Relaxed crystal structures

Mg3Be12Al2N12 (P-31m), relaxed in r2SCAN:
{"group": "P-31m", "cell": {"a": 5.025, "c": 9.836}, "sites": [["Mg", "1a", 0, 0, 0], ["Mg", "2c", "1/3", "2/3", 0], ["Al", "2d", "1/3", "2/3", 0.5], ["Be", "6k", 0.6565, 0, 0.1916], ["Be", "6k", 0.3129, 0, 0.327], ["N", "6k", 0.3292, 0, 0.1435], ["N", "6k", 0.6463, 0, 0.3726]]}

Mg3Be12Sc2N12 (P-31m), relaxed in r2SCAN:
{"group": "P-31m", "cell": {"a": 5.101, "c": 10.207}, "sites": [["Mg", "1a", 0, 0, 0], ["Mg", "2c", "1/3", "2/3", 0], ["Sc", "2d", "1/3", "2/3", 0.5], ["Be", "6k", 0.659, 0, 0.1841], ["Be", "6k", 0.3179, 0, 0.3128], ["N", "6k", 0.3308, 0, 0.1374], ["N", "6k", 0.6543, 0, 0.357]]}

CaMgBe4N4 (P-3m1), relaxed in r2SCAN:
{"group": "P-3m1", "cell": {"a": 3.009, "c": 10.595}, "sites": [["Mg", "1a", 0, 0, 0], ["Ca", "1b", 0, 0, 0.5], ["Be", "2d", "1/3", "2/3", 0.8228], ["Be", "2d", "1/3", "2/3", 0.297], ["N", "2d", "1/3", "2/3", 0.1314], ["N", "2d", "1/3", "2/3", 0.6576]]}
